Relaxed structures: TiN(001) on Y2Si2O7(110) (thortveitite structure)

The metal film is strained to fit the substrate, and the learned potential PET-MAD placed it. DFT then relaxed the substrate's upper half and the film's two nearest planes, with the rest of the film rigid.

The substrate's slab alone (56 O, 16 Si and 16 Y atoms), relaxed in r2SCAN+rVV10:
88
Lattice="4.0176 5.6046 0 -10.8325 11.2092 0 0 0 29.0311" pbc="T T F"
O 0.268 0.73 5.5
O -5.149 6.335 5.5
O -0.432 6.335 5.5
O -5.848 11.94 5.5
O -2.923 3.027 5.725
O 1.794 3.027 5.725
O -8.339 8.632 5.725
O -3.622 8.632 5.725
Y -1.95 4.925 6.073
Y 2.767 4.925 6.073
Y -7.367 10.529 6.073
Y -2.65 10.529 6.073
Si 1.117 1.747 6.428
Si -4.3 7.352 6.428
Si 0.417 7.352 6.428
Si -4.999 12.956 6.428
O -3.179 6.352 7.148
O 1.538 6.352 7.148
O -8.595 11.957 7.148
O -3.878 11.957 7.148
O 0.198 2.3 7.691
O -5.218 7.905 7.691
O -0.501 7.905 7.691
O -5.917 13.51 7.691
O -1.296 4.511 8.093
O -6.712 10.116 8.093
O -1.996 10.116 8.093
O -7.412 15.721 8.093
Si -0.427 3.315 8.805
Si -5.843 8.92 8.805
Si -1.126 8.92 8.805
Si -6.543 14.525 8.805
Y -2.785 5.907 9.303
Y 1.932 5.907 9.303
Y -8.201 11.512 9.303
Y -3.484 11.512 9.303
O -1.376 2.366 9.723
O 0.745 4.018 9.692
O -6.792 7.97 9.723
O -2.075 7.97 9.723
O -4.671 9.622 9.692
O 0.046 9.622 9.692
O -7.492 13.575 9.723
O -5.37 15.227 9.692
O -4.221 6.633 10.86
O 0.496 6.633 10.86
O -9.637 12.238 10.86
O -4.92 12.238 10.86
O -1.667 5.043 11.071
O 3.05 5.043 11.07
O -7.083 10.647 11.071
O -2.366 10.647 11.071
Y -2.814 3.099 11.366
Y 1.903 3.099 11.366
Y -8.23 8.704 11.366
Y -3.513 8.704 11.366
Si -5.145 5.734 11.861
Si -0.428 5.734 11.861
Si -10.561 11.339 11.861
Si -5.844 11.339 11.861
O -4.269 4.55 12.581
O 0.448 4.55 12.581
O -9.685 10.154 12.581
O -4.969 10.154 12.581
O -0.267 1.223 12.953
O -5.684 6.828 12.953
O -0.967 6.828 12.953
O -6.383 12.433 12.953
O -2.357 2.7 13.512
O -7.773 8.304 13.512
O -3.056 8.304 13.512
O -8.472 13.909 13.512
Si -1.207 1.729 14.223
Si -6.624 7.333 14.223
Si -1.907 7.333 14.223
Si -7.323 12.938 14.223
Y -3.566 4.149 14.583
Y 1.151 4.149 14.583
Y -8.983 9.753 14.583
Y -4.266 9.753 14.583
O -2.554 6.028 14.91
O 2.163 6.028 14.91
O -7.971 11.633 14.91
O -3.254 11.633 14.91
O -0.381 2.751 15.164
O -5.797 8.355 15.165
O -1.08 8.355 15.164
O -6.496 13.96 15.164

The strained film alone (44 N and 44 Ti atoms), relaxed in r2SCAN+rVV10:
88
Lattice="4.0176 5.6046 0 -10.8325 11.2092 0 0 0 29.0311" pbc="T T F"
N -0.013 0.415 17.369
N 0.463 3.472 17.369
N -2.603 3.982 17.369
N 0.939 6.53 17.369
N -2.127 7.039 17.369
N -5.192 7.549 17.369
N -1.65 10.096 17.369
N -4.716 10.606 17.369
N -7.781 11.115 17.369
N -4.239 13.663 17.369
N -7.305 14.172 17.369
Ti -1.308 2.198 17.512
Ti 2.233 4.746 17.512
Ti -0.832 5.255 17.512
Ti -3.897 5.765 17.512
Ti -0.356 8.312 17.512
Ti -3.421 8.822 17.512
Ti -6.486 9.331 17.512
Ti -2.945 11.879 17.512
Ti -6.01 12.388 17.512
Ti -9.076 12.898 17.512
Ti -5.534 15.446 17.512
Ti -0.014 0.415 19.495
N -1.308 2.198 19.459
Ti 0.462 3.472 19.495
Ti -2.603 3.982 19.495
N 2.233 4.746 19.459
N -0.832 5.255 19.459
N -3.897 5.765 19.459
Ti 0.938 6.529 19.495
Ti -2.127 7.039 19.495
Ti -5.192 7.548 19.495
N -0.356 8.312 19.459
N -3.421 8.822 19.459
N -6.486 9.332 19.459
Ti -1.651 10.096 19.495
Ti -4.716 10.605 19.495
Ti -7.781 11.115 19.495
N -2.945 11.879 19.459
N -6.01 12.389 19.459
N -9.075 12.898 19.459
Ti -4.24 13.662 19.495
Ti -7.305 14.172 19.495
N -5.534 15.446 19.459
N -0.014 0.415 21.556
Ti -1.309 2.198 21.556
N 0.462 3.472 21.556
N -2.603 3.982 21.556
Ti 2.233 4.746 21.556
Ti -0.833 5.255 21.556
Ti -3.898 5.765 21.556
N 0.938 6.529 21.556
N -2.127 7.039 21.556
N -5.193 7.548 21.556
Ti -0.357 8.312 21.556
Ti -3.422 8.822 21.556
Ti -6.487 9.331 21.556
N -1.651 10.096 21.556
N -4.716 10.605 21.556
N -7.782 11.115 21.556
Ti -2.946 11.879 21.556
Ti -6.011 12.388 21.556
Ti -9.076 12.898 21.556
N -4.24 13.662 21.556
N -7.305 14.172 21.556
Ti -5.535 15.445 21.556
Ti -0.014 0.415 23.668
N -1.309 2.198 23.668
Ti 0.462 3.472 23.668
Ti -2.603 3.982 23.668
N 2.233 4.746 23.668
N -0.833 5.255 23.668
N -3.898 5.765 23.668
Ti 0.938 6.529 23.668
Ti -2.127 7.038 23.668
Ti -5.193 7.548 23.668
N -0.357 8.312 23.668
N -3.422 8.822 23.668
N -6.487 9.331 23.668
Ti -1.651 10.096 23.668
Ti -4.716 10.605 23.668
Ti -7.782 11.115 23.668
N -2.946 11.879 23.668
N -6.011 12.388 23.668
N -9.076 12.898 23.668
Ti -4.24 13.662 23.668
Ti -7.305 14.172 23.668
N -5.535 15.445 23.668
